Relaxed point defects in TeAl2O6 (P42/mnm)

Each is one defect in a periodic cell, named by the atoms that it adds and removes. Nearby atoms may have rearranged, and its site needn't be the most stable one. Unless it was free, the lattice is the bulk crystal's, which may come from another functional.

One interstitial Te atom (Al20O60Te11, charge +6), loosely relaxed in r2SCAN:
91
Lattice="4.4551 0 8.724 4.4551 -8.9103 0 8.9103 4.4551 0" pbc="T T T"
O 3.141 -5.801 0
O 10.321 -3.022 0.019
O 7.626 -5.985 0.165
O 5.577 1.424 0.186
Te 6.361 -6.731 1.446
O 12.514 -3.566 1.441
Al 2.126 -2.304 1.448
Al 6.64 -2.223 1.446
O 9.801 -0.902 1.449
Al 6.988 2.087 1.447
O 9.721 3.572 1.439
O 5.275 -5.247 1.48
O 9.804 -5.208 1.47
O 3.54 -3.588 1.45
O 7.994 -3.592 1.457
Al 11.186 -2.14 1.467
O 5.232 -0.889 1.456
O 8.045 0.736 1.463
O 3.403 0.784 1.481
Al 8.985 -6.734 1.581
O 7.605 -5.971 2.764
O 5.66 1.396 2.776
O 11.973 -5.872 2.882
Al 13.241 -4.549 2.94
Al 8.988 -4.205 2.945
O 5.745 -3.09 2.892
O 10.315 -3.03 2.882
O 3.009 -1.425 2.893
O 7.522 -1.395 2.892
O 12.062 -1.334 2.917
Al 8.907 -0.086 2.917
O 10.184 1.32 2.909
O 5.686 -7.6 2.959
Al 4.364 -4.361 2.974
Al 4.361 -0.245 2.984
O 7.976 -8.08 4.329
O 5.387 -5.326 4.328
O 9.728 -5.323 4.285
O 7.998 -3.635 4.339
O 7.924 0.824 4.308
Te 11.072 -6.701 4.359
O 12.469 -3.617 4.352
Te 6.646 -2.247 4.363
Te 11.162 -2.192 4.378
O 5.281 -0.87 4.378
O 9.757 -0.871 4.363
O 12.436 0.847 4.403
Te 11.045 2.184 4.378
O 9.725 3.588 4.351
Te 6.669 -6.704 4.505
Al 8.834 -0.023 5.74
O 11.973 -5.836 5.804
Al 13.314 -4.488 5.777
Al 8.937 -4.433 5.767
O 5.742 -3.111 5.805
O 10.262 -3.106 5.799
O 7.5 -1.365 5.819
O 12.041 -1.373 5.837
Al 4.39 -0.047 5.802
Al 13.323 0.011 5.822
O 5.719 1.36 5.806
O 10.144 1.352 5.846
O 11.925 3.08 5.831
O 7.617 -5.837 5.858
O 14.689 -3.128 5.889
Al 11.119 -6.697 7.186
O 7.978 -3.56 7.166
O 12.415 -3.615 7.247
Al 6.579 -2.261 7.246
O 9.792 -0.89 7.196
O 14.252 -0.889 7.228
O 7.977 -8.074 7.27
O 9.821 -5.288 7.305
O 14.154 -5.336 7.319
Al 11.124 -2.234 7.26
Al 15.623 -2.189 7.318
O 5.27 -0.885 7.263
O 7.973 0.82 7.275
O 12.397 0.823 7.309
Al 11.056 2.185 7.258
O 10.183 -7.562 8.63
Te 8.809 -4.337 8.633
Te 8.854 -0.196 8.625
Te 13.405 -4.257 8.687
O 10.214 -3.059 8.721
O 7.466 -1.436 8.709
O 11.986 -1.422 8.722
Te 13.372 -0.081 8.695
O 14.668 1.338 8.708
O 11.906 3.002 8.715
Te 13.223 4.339 8.697

One interstitial Te atom (Al20O60Te11, charge +4), loosely relaxed in r2SCAN:
91
Lattice="4.4551 0 8.724 4.4551 -8.9103 0 8.9103 4.4551 0" pbc="T T T"
Te 13.296 -4.464 0.002
Te 4.362 -4.397 0
O 2.963 -1.464 0.007
O 10.231 1.404 0.005
O 5.273 -5.259 1.435
O 8.043 -3.628 1.431
O 12.53 -3.52 1.438
Al 11.126 -2.217 1.431
O 9.725 -0.892 1.445
O 7.926 0.804 1.404
O 9.821 3.653 1.446
O 9.797 -5.319 1.47
O 3.529 -3.547 1.477
Al 2.154 -2.275 1.509
Al 6.729 2.348 1.482
Al 6.624 -6.43 1.586
Al 6.685 -2.468 1.583
O 5.431 -0.977 1.684
O 3.433 1.008 1.724
O 5.745 -7.44 2.92
O 12.052 -5.778 2.881
Al 8.918 -4.423 2.949
Al 13.391 -4.392 2.932
O 10.254 -3.094 2.861
O 3.098 -1.359 2.89
O 7.578 -1.446 2.916
O 11.981 -1.335 2.864
Al 8.856 -0.04 2.922
O 5.799 1.385 2.85
O 10.192 1.364 2.903
O 7.52 -5.695 2.971
Al 4.389 -4.456 2.958
O 5.769 -3.162 2.977
Al 4.437 0.024 3.011
Te 11.12 -6.649 4.319
O 9.755 -5.308 4.333
O 12.504 -3.567 4.332
Te 11.129 -2.233 4.318
O 9.766 -0.863 4.335
O 7.995 0.859 4.317
O 9.806 3.639 4.344
O 8.018 -8.011 4.387
Te 6.652 -6.644 4.403
O 5.275 -5.309 4.388
O 8.021 -3.571 4.385
Te 6.659 -2.227 4.401
O 5.337 -0.821 4.393
O 12.428 0.845 4.376
Te 11.116 2.243 4.359
O 12.005 -5.712 5.741
O 10.252 -3.179 5.747
Al 8.893 0.016 5.708
O 10.198 -7.437 5.796
Al 8.859 -4.454 5.773
Al 13.39 -4.421 5.758
O 5.727 -3.093 5.843
O 12.028 -1.44 5.807
Al 13.297 -0.033 5.784
Al 4.467 0.067 5.798
O 10.238 1.392 5.836
O 12.048 3.125 5.805
O 7.529 -5.781 5.858
O 14.713 -3.086 5.858
O 7.537 -1.348 5.858
O 9.887 -0.975 7.035
O 7.892 1.008 6.995
Al 11.087 -6.429 7.13
Al 11.145 -2.467 7.137
O 14.259 -5.314 7.237
Al 6.608 -2.274 7.234
Al 11.185 2.347 7.207
O 8.074 -7.975 7.285
O 9.734 -5.261 7.289
O 12.502 -3.63 7.28
O 7.99 -3.542 7.252
Al 15.583 -2.214 7.288
O 14.18 -0.892 7.269
O 5.363 -0.8 7.282
O 12.382 0.808 7.302
O 10.45 -7.59 8.722
O 12.025 -5.868 8.719
O 7.494 -5.775 8.723
Te 13.42 -4.474 8.717
O 14.733 -3.088 8.721
O 10.229 -3.039 8.723
O 11.839 -1.331 8.718
Te 10.208 -0.269 8.721
Te 13.438 0.04 8.716
Te 7.717 0.354 8.722
O 10.332 1.573 8.708
O 12.021 3.104 8.713

One interstitial Te atom (Al20O60Te11, charge +5, atomic moments summing to 0.9 μB), loosely relaxed in r2SCAN:
91
Lattice="4.4551 0 8.724 4.4551 -8.9103 0 8.9103 4.4551 0" pbc="T T T"
O 3.137 -5.802 0
O 10.308 -3.044 0.029
O 7.458 3.015 0.001
O 7.654 -5.974 0.155
O 5.588 1.434 0.179
Te 6.192 -6.796 1.447
O 3.516 -3.568 1.45
O 12.59 -3.515 1.434
Al 2.13 -2.287 1.445
Al 6.651 -2.227 1.444
O 9.797 -0.889 1.449
Al 6.931 2.096 1.443
O 9.743 3.597 1.433
O 5.269 -5.159 1.48
O 9.795 -5.229 1.48
O 7.994 -3.591 1.462
Al 11.17 -2.141 1.462
O 5.275 -0.914 1.454
O 3.473 0.71 1.477
O 8.03 0.756 1.462
Al 8.887 -6.716 1.579
O 7.6 -5.969 2.807
O 5.647 1.415 2.77
O 11.976 -5.866 2.869
Al 8.968 -4.231 2.949
O 5.75 -3.083 2.897
O 10.305 -3.04 2.876
O 3.014 -1.424 2.902
O 7.537 -1.397 2.894
O 12.063 -1.341 2.913
Al 8.901 -0.071 2.916
O 10.183 1.327 2.905
Al 13.254 -4.556 2.96
Al 4.368 -4.351 2.974
Al 4.373 -0.233 2.966
O 5.678 -7.647 3.122
O 7.998 -8.085 4.342
O 5.388 -5.314 4.337
O 9.743 -5.308 4.301
O 8.003 -3.629 4.348
O 7.931 0.828 4.308
Te 11.074 -6.697 4.352
O 12.434 -3.64 4.363
Te 6.652 -2.243 4.362
Te 11.153 -2.2 4.374
O 5.292 -0.87 4.366
O 9.761 -0.866 4.359
O 12.435 0.842 4.401
Te 11.048 2.179 4.38
O 9.706 3.554 4.37
Te 6.692 -6.697 4.5
O 11.98 -5.835 5.801
Al 13.327 -4.475 5.782
Al 8.939 -4.436 5.779
O 5.749 -3.112 5.802
O 10.25 -3.093 5.805
O 7.508 -1.364 5.818
O 12.04 -1.376 5.831
Al 4.391 -0.046 5.784
Al 8.843 -0.023 5.753
Al 13.336 0.001 5.812
O 10.158 1.34 5.848
O 5.731 1.361 5.795
O 11.93 3.072 5.824
O 7.622 -5.833 5.874
O 14.69 -3.109 5.891
Al 11.149 -6.693 7.186
O 7.971 -3.558 7.17
O 12.419 -3.61 7.245
Al 6.584 -2.26 7.244
O 5.249 -0.925 7.23
O 9.8 -0.888 7.208
O 14.251 -0.882 7.239
O 7.948 -8.1 7.253
O 9.823 -5.274 7.312
O 14.176 -5.326 7.302
Al 11.125 -2.231 7.262
Al 15.609 -2.205 7.32
O 8.001 0.819 7.271
O 12.399 0.828 7.301
Al 11.054 2.19 7.262
O 10.176 -7.617 8.469
Te 8.806 -4.324 8.641
Te 8.864 -0.187 8.647
Te 13.381 -4.297 8.688
O 10.214 -3.047 8.714
O 7.472 -1.436 8.698
O 11.998 -1.42 8.719
Te 13.362 -0.065 8.698
O 14.661 1.35 8.709
Te 13.245 4.338 8.667

One interstitial Te atom (Al20O60Te11, charge +3, atomic moments summing to 0.9 μB), loosely relaxed in r2SCAN:
91
Lattice="4.4551 0 8.724 4.4551 -8.9103 0 8.9103 4.4551 0" pbc="T T T"
O 3.045 -5.783 -0.001
Te 4.367 -4.405 0.001
O 5.788 -3.093 -0.001
O 2.911 -1.447 0.005
Te 5.935 -0.14 0.001
O 10.226 1.377 0.004
O 5.272 -5.287 1.438
O 12.537 -3.52 1.431
Al 11.136 -2.221 1.438
O 7.932 0.809 1.387
O 9.806 -5.245 1.49
O 3.532 -3.558 1.478
O 8.014 -3.64 1.451
Al 2.15 -2.281 1.502
O 9.763 -0.88 1.475
Al 6.703 2.405 1.464
O 9.804 3.632 1.466
Al 6.626 -6.471 1.576
Al 6.668 -2.441 1.552
O 5.379 -0.998 1.628
O 3.397 0.984 1.753
O 5.796 1.392 2.83
O 5.726 -7.443 2.929
O 12.043 -5.771 2.881
Al 8.905 -4.414 2.949
Al 13.385 -4.397 2.932
O 10.253 -3.083 2.875
O 3.09 -1.377 2.898
O 7.568 -1.435 2.908
O 11.99 -1.343 2.878
Al 8.855 -0.036 2.927
O 10.188 1.36 2.91
O 7.513 -5.703 2.963
Al 4.395 -4.46 2.956
O 5.772 -3.165 2.965
Al 4.438 0.005 2.983
Te 11.114 -6.663 4.311
O 9.755 -5.305 4.328
O 12.495 -3.568 4.337
Te 11.125 -2.223 4.337
O 9.762 -0.857 4.345
O 7.996 0.854 4.318
O 9.794 3.635 4.35
O 8.013 -8.024 4.379
Te 6.655 -6.651 4.395
O 5.278 -5.306 4.391
O 8.019 -3.573 4.383
Te 6.654 -2.225 4.391
O 5.33 -0.824 4.381
O 12.428 0.843 4.38
Te 11.107 2.235 4.365
O 11.99 -5.722 5.737
Al 8.894 0.001 5.736
O 10.179 -7.443 5.779
O 7.54 -5.791 5.848
Al 8.865 -4.458 5.775
Al 13.372 -4.415 5.759
O 10.25 -3.174 5.761
O 5.726 -3.094 5.833
O 12.019 -1.425 5.82
Al 13.301 -0.029 5.787
Al 4.461 0.06 5.791
O 12.04 3.127 5.806
O 14.711 -3.079 5.851
O 7.534 -1.364 5.85
O 10.235 1.398 5.853
O 7.853 0.986 6.962
Al 11.088 -6.47 7.135
O 9.838 -0.99 7.096
O 14.266 -5.244 7.216
Al 11.127 -2.438 7.171
Al 6.604 -2.28 7.238
O 14.219 -0.878 7.242
Al 11.16 2.401 7.226
O 8.081 -7.974 7.289
O 9.732 -5.288 7.286
O 7.992 -3.554 7.252
O 12.47 -3.643 7.26
Al 15.593 -2.219 7.285
O 5.346 -0.822 7.258
O 12.385 0.811 7.323
O 10.488 -7.624 8.721
O 12.03 -5.869 8.718
Te 13.398 -4.458 8.716
Te 17.798 -4.459 8.722
O 14.71 -3.063 8.722
O 12.005 -1.49 8.721
Te 13.454 -0.014 8.719
Te 7.84 0.347 8.72
O 10.214 1.772 8.707
O 12.044 3.131 8.713

O in place of one Al atom (Al19O61Te10, charge +1, atomic moments summing to 1.8 μB), loosely relaxed in r2SCAN:
90
Lattice="4.4551 0 8.724 4.4551 -8.9103 0 8.9103 4.4551 0" pbc="T T T"
O 5.838 -7.545 0.019
O 7.554 -5.812 0.024
Te 4.455 -4.441 0.001
Te 8.905 -4.446 0.01
Te 0.028 -0.013 0.017
Te 4.465 -0.015 0.002
O 12.411 -3.466 1.28
Al 2.219 -2.216 1.44
Al 6.69 -2.22 1.439
Al 11.098 -2.183 1.408
Al 6.657 2.227 1.372
O 9.8 3.521 1.375
Al 6.686 -6.688 1.465
O 5.326 -5.325 1.461
O 9.805 -5.312 1.466
O 3.581 -3.581 1.47
O 8.042 -3.569 1.47
O 5.35 -0.864 1.474
O 9.764 -0.853 1.472
O 3.615 0.878 1.473
O 8.03 0.909 1.451
O 5.845 -7.512 2.899
O 7.597 -5.787 2.902
Al 4.476 -4.456 2.918
Al 8.899 -4.456 2.927
O 5.819 -3.093 2.897
O 10.254 -3.098 2.886
O 3.116 -1.373 2.902
O 12.001 -1.364 2.901
O 7.559 -1.33 2.894
Al 4.442 -0.019 2.925
Al 8.875 0.05 2.906
O 5.878 1.423 2.901
O 10.258 1.355 2.899
O 11.956 -5.684 2.965
O 12.799 -4.474 3.161
Te 6.694 -6.693 4.345
O 12.429 -3.759 4.349
Te 11.036 -2.152 4.332
O 8.088 -8.043 4.367
O 5.336 -5.309 4.354
O 9.775 -5.315 4.39
O 8.064 -3.573 4.365
Te 6.693 -2.214 4.356
O 5.341 -0.836 4.357
O 9.722 -0.817 4.353
O 12.509 0.836 4.355
O 8.037 0.91 4.371
Te 11.154 2.203 4.369
Te 11.085 -6.707 4.466
O 9.868 3.53 4.523
O 7.555 -5.817 5.821
Al 8.887 -4.457 5.811
Al 13.46 -4.53 5.845
O 5.82 -3.096 5.815
O 10.274 -3.102 5.799
O 14.703 -3.1 5.815
O 12.038 -1.414 5.774
O 7.562 -1.335 5.82
Al 4.443 -0.027 5.822
Al 8.902 0.026 5.825
Al 13.395 -0.005 5.787
O 10.301 1.298 5.845
O 12.063 3.058 5.841
O 12.01 -5.82 5.866
O 5.791 1.335 5.894
O 12.499 -3.608 7.237
O 14.237 -0.879 7.244
O 12.499 0.856 7.245
O 8.036 -8.052 7.262
Al 11.141 -6.677 7.34
O 9.784 -5.323 7.266
O 14.266 -5.349 7.305
O 8.05 -3.564 7.251
Al 6.687 -2.217 7.278
Al 11.151 -2.244 7.277
Al 15.599 -2.239 7.269
O 5.341 -0.882 7.251
O 9.793 -0.886 7.253
O 8.042 0.878 7.277
Al 11.159 2.207 7.278
O 7.516 -5.776 8.702
O 10.287 -3.087 8.722
O 14.685 -3.054 8.704
O 7.573 -1.381 8.72
O 12.008 -1.365 8.714
Te 13.369 0.001 8.71
O 10.282 1.346 8.709
O 14.75 1.341 8.708
O 12.005 3.082 8.72

O in place of one Al atom (Al19O61Te10, charge -1), loosely relaxed in r2SCAN:
90
Lattice="4.4551 0 8.724 4.4551 -8.9103 0 8.9103 4.4551 0" pbc="T T T"
Te 8.9 -4.451 0.001
Te 13.337 -4.462 0.039
O 5.798 -3.08 0.005
O 10.234 -3.073 0
O 7.528 -1.361 0.008
Te 8.912 -0.009 0.002
O 5.79 1.375 -0.001
O 9.817 3.405 1.203
O 12.464 -3.52 1.346
Al 6.684 -6.7 1.388
Al 2.229 -2.247 1.395
Al 6.67 -2.23 1.438
Al 6.691 2.245 1.449
O 5.334 -5.351 1.454
O 9.751 -5.331 1.468
O 3.59 -3.591 1.473
O 8.01 -3.593 1.469
Al 11.165 -2.258 1.451
O 5.321 -0.873 1.457
O 9.778 -0.881 1.472
O 3.546 0.85 1.462
O 8.039 0.868 1.456
O 11.965 -5.864 2.892
O 7.518 -5.84 2.895
Al 4.469 -4.5 2.908
Al 8.924 -4.436 2.922
O 5.797 -3.112 2.894
O 10.237 -3.079 2.902
O 3.132 -1.377 2.885
O 7.543 -1.361 2.895
O 12.002 -1.337 2.902
Al 4.46 0 2.919
Al 8.902 0.001 2.923
O 5.758 1.326 2.892
O 10.272 1.373 2.91
O 5.802 -7.556 2.978
O 14.18 -4.59 3.133
Te 11.141 -6.664 4.324
Te 11.227 2.173 4.346
O 8.028 -8.064 4.376
Te 6.722 -6.652 4.433
O 5.333 -5.326 4.372
O 9.731 -5.314 4.368
O 8.019 -3.61 4.355
Te 6.671 -2.236 4.359
Te 11.141 -2.231 4.371
O 5.302 -0.877 4.36
O 9.773 -0.846 4.358
O 8.034 0.839 4.36
O 12.543 0.828 4.36
O 9.862 3.721 4.424
O 12.422 -3.52 4.496
O 12.017 -5.814 5.816
Al 8.927 -4.422 5.806
Al 13.245 -4.363 5.815
O 5.801 -3.115 5.821
O 14.717 -3.078 5.848
O 7.549 -1.364 5.816
Al 4.474 0.006 5.822
Al 8.894 -0.001 5.785
Al 13.363 -0.026 5.825
O 5.808 1.367 5.798
O 10.246 1.401 5.792
O 12.029 3.08 5.818
O 7.574 -5.786 5.87
O 10.198 -3.046 5.851
O 11.969 -1.293 5.851
O 8.03 -8.036 7.237
O 14.206 -5.297 7.229
O 8.037 -3.577 7.25
O 5.314 -0.87 7.233
O 9.79 -0.838 7.247
O 8.031 0.873 7.244
Al 11.128 -6.693 7.261
O 9.793 -5.318 7.258
O 12.447 -3.556 7.295
Al 6.655 -2.215 7.277
Al 11.109 -2.198 7.285
Al 15.598 -2.245 7.316
O 14.217 -0.904 7.257
O 12.488 0.879 7.267
Al 11.118 2.249 7.287
O 10.288 -7.547 8.702
O 7.518 -5.784 8.714
O 12.004 -5.826 8.708
Te 8.897 -4.454 8.713
O 7.601 -1.406 8.689
Te 8.9 0 8.714
O 14.788 1.271 8.684
O 11.934 3.099 8.698

O in place of one Al atom (Al19O61Te10, charge -3), loosely relaxed in r2SCAN:
90
Lattice="4.4551 0 8.724 4.4551 -8.9103 0 8.9103 4.4551 0" pbc="T T T"
O 7.54 -1.378 0.001
Te 4.437 -0.009 0.01
Te 8.921 -0.018 0.005
O 5.809 1.339 0.017
Te 13.352 -4.459 0.102
Al 6.667 -6.644 1.347
O 12.232 -3.635 1.272
O 9.741 -5.344 1.442
O 5.362 -5.197 1.384
Al 11.125 -2.258 1.44
Al 6.664 -2.238 1.433
O 9.846 3.527 1.36
O 3.562 -3.559 1.46
O 7.994 -3.613 1.455
Al 2.194 -2.205 1.456
O 5.308 -0.888 1.476
O 9.776 -0.897 1.47
O 8.036 0.835 1.468
O 3.54 0.864 1.461
Al 6.692 2.23 1.455
O 5.335 -7.219 2.365
O 7.526 -5.858 2.892
O 11.942 -5.873 2.886
Al 4.446 -4.494 2.907
Al 8.903 -4.482 2.91
O 5.8 -3.115 2.898
O 10.215 -3.1 2.899
O 3.113 -1.379 2.93
O 7.551 -1.375 2.893
O 11.972 -1.334 2.877
Al 8.929 -0.009 2.933
O 5.765 1.293 2.895
O 10.29 1.304 2.901
Al 4.42 -0.009 2.957
O 5.994 -8.044 3.336
O 8.015 -3.623 4.35
Te 6.7 2.225 4.326
Te 6.723 -6.717 4.437
O 5.319 -5.356 4.364
O 9.726 -5.338 4.362
Te 11.164 -2.275 4.356
Te 6.674 -2.241 4.361
O 5.324 -0.894 4.378
O 9.771 -0.9 4.361
O 8.058 0.818 4.374
O 12.518 0.841 4.356
Te 11.111 2.208 4.393
O 8.144 -8.043 4.455
O 12.462 -3.547 4.456
O 9.737 3.379 4.543
Al 13.362 -4.469 5.716
O 11.966 -5.809 5.83
Al 8.921 -4.442 5.788
O 5.802 -3.123 5.824
O 10.205 -3.073 5.839
O 7.555 -1.374 5.824
O 11.975 -1.321 5.845
Al 8.933 -0.022 5.803
Al 13.348 -0.023 5.799
O 5.836 1.333 5.808
O 7.561 -5.791 5.867
O 14.74 -3.109 5.915
Al 4.476 -0.028 5.865
O 10.335 1.237 5.882
O 12.058 3.044 5.856
Al 11.114 -6.691 7.24
O 9.764 -5.295 7.247
O 8.008 -3.56 7.229
O 12.455 -3.598 7.244
O 8.036 -8.063 7.271
O 14.235 -5.342 7.267
Al 15.608 -2.266 7.321
Al 6.643 -2.21 7.289
Al 11.128 -2.226 7.269
O 5.331 -0.884 7.278
O 9.771 -0.887 7.277
O 14.238 -0.883 7.254
O 12.504 0.85 7.276
O 8.043 0.859 7.253
Al 11.148 2.211 7.297
O 10.268 -7.521 8.63
O 7.52 -5.784 8.719
O 12.001 -5.827 8.676
Te 13.349 -4.452 8.693
Te 8.872 -4.409 8.697
O 10.247 -3.046 8.699
O 14.616 -3.024 8.704
O 7.576 -1.401 8.71
O 14.756 1.314 8.717
O 12 3.02 8.715

O in place of one Al atom (Al19O61Te10, charge -5), loosely relaxed in r2SCAN:
90
Lattice="4.4551 0 8.724 4.4551 -8.9103 0 8.9103 4.4551 0" pbc="T T T"
O 5.817 -7.499 0.003
O 5.798 1.383 0.016
O 7.505 3.085 0.01
Te 13.35 -4.447 0.088
O 12.405 -3.509 1.338
O 9.853 3.509 1.281
Al 6.7 -6.634 1.42
O 5.338 -5.28 1.424
O 3.591 -3.591 1.434
Al 2.223 -2.203 1.412
Al 6.693 -2.204 1.416
Al 11.147 -2.246 1.416
O 9.744 -0.938 1.419
O 5.408 -0.832 1.411
O 7.995 0.826 1.412
O 3.605 0.912 1.428
O 9.76 -5.308 1.45
O 8.031 -3.553 1.452
Al 6.672 2.225 1.451
O 3.289 -1.391 2.656
O 10.227 1.28 2.651
O 5.827 -7.364 2.779
O 7.622 -5.761 2.887
O 11.908 -5.848 2.859
Al 4.466 -4.476 2.921
Al 8.927 -4.445 2.923
O 5.851 -3.1 2.862
O 10.225 -3.072 2.884
O 7.563 -1.335 2.888
O 11.989 -1.335 2.862
Al 4.445 -0.035 2.895
Al 8.944 0.05 2.89
O 5.772 1.307 2.911
O 10.132 4.02 3.833
O 8.06 -8.074 4.345
Te 6.658 -6.749 4.294
Te 11.165 -6.647 4.342
Te 6.678 -2.213 4.348
O 9.77 -0.85 4.342
O 12.657 0.782 4.337
Te 11.131 2.288 4.301
O 5.36 -5.339 4.367
O 9.754 -5.291 4.364
O 8.042 -3.572 4.353
Te 11.143 -2.217 4.353
O 5.31 -0.884 4.366
O 8.049 0.845 4.371
O 12.425 -3.502 4.465
O 9.238 3.236 4.722
O 7.554 -5.835 5.788
Al 8.889 -4.462 5.782
Al 13.238 -4.374 5.807
O 5.844 -3.099 5.825
O 10.195 -3.059 5.837
O 14.711 -3.122 5.832
O 7.568 -1.338 5.803
Al 4.426 -0.016 5.847
Al 8.963 0.046 5.812
Al 13.364 -0.003 5.771
O 5.789 1.338 5.789
O 11.816 -5.755 5.927
O 11.965 -1.303 5.855
O 12.051 3.175 6.012
O 10.267 1.221 6.082
O 8.03 -3.566 7.225
Al 15.611 -2.247 7.245
O 14.237 -0.898 7.218
O 8.074 -7.983 7.282
Al 11.063 -6.716 7.283
O 9.727 -5.329 7.261
O 14.179 -5.298 7.28
O 12.441 -3.541 7.281
Al 6.668 -2.178 7.266
Al 11.102 -2.203 7.267
O 9.737 -0.924 7.282
O 5.365 -0.826 7.268
O 7.977 0.856 7.273
O 12.538 0.878 7.266
Al 11.13 2.24 7.269
O 7.49 -5.764 8.688
O 11.972 -5.783 8.707
Te 8.879 -4.435 8.706
Te 13.351 -4.437 8.717
O 10.27 -3.082 8.71
O 14.683 -3.058 8.682
O 7.605 -1.399 8.673
O 12.003 -1.37 8.69
Te 8.907 0.011 8.713
Te 13.389 -0.006 8.695
O 14.785 1.305 8.653

O in place of one Al atom (Al19O61Te10, charge -2, atomic moments summing to 0.9 μB), loosely relaxed in r2SCAN:
90
Lattice="4.4551 0 8.724 4.4551 -8.9103 0 8.9103 4.4551 0" pbc="T T T"
O 3.069 -5.783 0.002
O 10.231 -3.073 0.013
O 7.54 -1.38 0.008
Te 8.916 -0.018 0.004
O 5.805 1.345 0.015
O 7.525 3.059 0.007
Te 8.922 4.424 0.063
Al 6.671 -6.657 1.308
O 12.374 -3.557 1.326
O 9.858 3.531 1.347
O 5.358 -5.236 1.402
Al 2.198 -2.212 1.45
Al 6.666 -2.236 1.436
O 9.733 -5.35 1.455
O 3.571 -3.567 1.458
O 8.002 -3.615 1.462
Al 11.126 -2.23 1.457
O 5.304 -0.888 1.468
O 9.772 -0.895 1.473
O 8.034 0.841 1.466
O 3.528 0.861 1.45
Al 6.68 2.218 1.462
O 5.262 -7.281 2.372
O 7.472 -5.892 2.891
O 11.932 -5.876 2.879
Al 4.435 -4.468 2.913
Al 8.913 -4.47 2.915
O 5.799 -3.118 2.898
O 10.241 -3.104 2.902
O 3.108 -1.377 2.923
O 7.547 -1.377 2.895
O 11.981 -1.329 2.887
Al 4.422 -0.02 2.941
Al 8.922 -0.004 2.936
O 5.748 1.288 2.894
O 10.282 1.316 2.903
O 5.979 -8.037 3.264
O 8.015 -3.627 4.347
Te 6.684 2.217 4.318
O 8.089 -8.05 4.43
O 5.309 -5.375 4.361
O 9.714 -5.341 4.359
Te 11.167 -2.262 4.372
Te 6.67 -2.241 4.366
O 5.313 -0.892 4.371
O 9.771 -0.896 4.36
O 8.051 0.823 4.373
O 12.517 0.844 4.364
Te 11.115 2.214 4.391
Te 6.721 -6.693 4.476
O 12.478 -3.529 4.467
O 9.771 3.444 4.526
Al 13.345 -4.474 5.728
O 11.968 -5.814 5.815
Al 8.927 -4.436 5.793
O 5.804 -3.134 5.822
O 10.216 -3.078 5.842
O 7.554 -1.377 5.822
Al 4.466 -0.034 5.844
Al 8.929 -0.022 5.799
Al 13.34 -0.019 5.811
O 5.815 1.335 5.801
O 7.57 -5.789 5.886
O 14.744 -3.109 5.914
O 11.973 -1.312 5.855
O 10.315 1.262 5.871
O 12.054 3.048 5.859
Al 11.118 -6.695 7.226
O 9.772 -5.304 7.25
O 8.016 -3.565 7.234
O 8.037 0.858 7.246
O 8.044 -8.066 7.275
O 14.231 -5.341 7.265
O 12.473 -3.587 7.257
Al 15.612 -2.262 7.337
Al 6.654 -2.225 7.286
Al 11.132 -2.223 7.275
O 5.332 -0.893 7.257
O 9.776 -0.886 7.272
O 14.232 -0.896 7.264
O 12.5 0.863 7.283
Al 11.139 2.217 7.297
O 10.272 -7.529 8.627
O 11.999 -5.824 8.667
Te 13.357 -4.457 8.699
Te 8.881 -4.418 8.695
O 10.256 -3.063 8.708
O 7.576 -1.403 8.705
Te 8.892 -0.012 8.722
O 14.752 1.314 8.716

O in place of one Al atom (Al19O61Te10, charge -4, atomic moments summing to 0.9 μB), loosely relaxed in r2SCAN:
90
Lattice="4.4551 0 8.724 4.4551 -8.9103 0 8.9103 4.4551 0" pbc="T T T"
O 5.804 1.381 0
Te 13.353 -4.448 0.086
O 12.409 -3.511 1.335
O 9.858 3.507 1.287
Al 6.684 -6.644 1.425
O 5.33 -5.282 1.425
O 3.577 -3.592 1.435
Al 2.228 -2.201 1.414
Al 6.684 -2.21 1.419
Al 11.15 -2.246 1.417
O 9.762 -0.908 1.437
O 5.39 -0.836 1.417
O 8.021 0.848 1.428
O 3.589 0.891 1.438
Al 6.677 2.234 1.45
O 9.761 -5.311 1.45
O 8.025 -3.556 1.454
O 3.3 -1.438 2.727
O 5.815 -7.376 2.806
O 10.259 1.308 2.76
O 7.609 -5.756 2.886
O 11.917 -5.846 2.863
Al 4.459 -4.473 2.914
Al 8.924 -4.442 2.922
O 5.83 -3.095 2.871
O 10.226 -3.073 2.881
O 7.556 -1.337 2.886
O 11.988 -1.328 2.871
Al 4.454 -0.024 2.904
Al 8.933 0.038 2.904
O 5.774 1.311 2.903
O 10.228 3.928 3.829
O 8.058 -8.064 4.344
Te 6.659 -6.725 4.298
Te 11.157 -6.645 4.338
Te 6.679 -2.213 4.35
O 9.767 -0.858 4.342
O 12.599 0.818 4.342
Te 11.163 2.261 4.308
O 5.338 -5.311 4.366
O 9.748 -5.292 4.363
O 8.037 -3.571 4.353
Te 11.144 -2.229 4.351
O 5.316 -0.876 4.368
O 8.045 0.846 4.371
O 12.43 -3.512 4.46
O 9.263 3.234 4.726
O 7.542 -5.826 5.789
Al 8.889 -4.455 5.783
Al 13.229 -4.374 5.81
O 5.824 -3.094 5.82
O 10.197 -3.057 5.839
O 14.707 -3.123 5.813
O 7.564 -1.34 5.809
O 11.965 -1.3 5.847
Al 4.437 0.001 5.834
Al 8.952 0.033 5.797
Al 13.358 -0.002 5.781
O 5.792 1.344 5.792
O 11.834 -5.757 5.914
O 12.04 3.141 5.93
O 10.316 1.242 5.966
O 8.021 -3.566 7.225
Al 15.603 -2.253 7.245
O 14.231 -0.893 7.223
O 8.055 -8.009 7.267
Al 11.071 -6.707 7.28
O 9.73 -5.326 7.256
O 14.186 -5.303 7.275
O 12.441 -3.543 7.284
Al 6.661 -2.184 7.267
Al 11.103 -2.201 7.267
O 9.759 -0.886 7.268
O 5.345 -0.84 7.259
O 8.009 0.875 7.256
O 12.527 0.882 7.268
Al 11.131 2.246 7.27
O 10.277 -7.509 8.718
O 7.491 -5.77 8.683
O 11.975 -5.793 8.711
Te 8.876 -4.438 8.702
Te 13.347 -4.44 8.721
O 10.257 -3.072 8.709
O 14.675 -3.055 8.685
O 7.605 -1.395 8.675
O 11.999 -1.362 8.699
Te 8.906 0.014 8.712
Te 13.385 -0.007 8.703
O 14.778 1.311 8.672
O 11.964 3.083 8.72
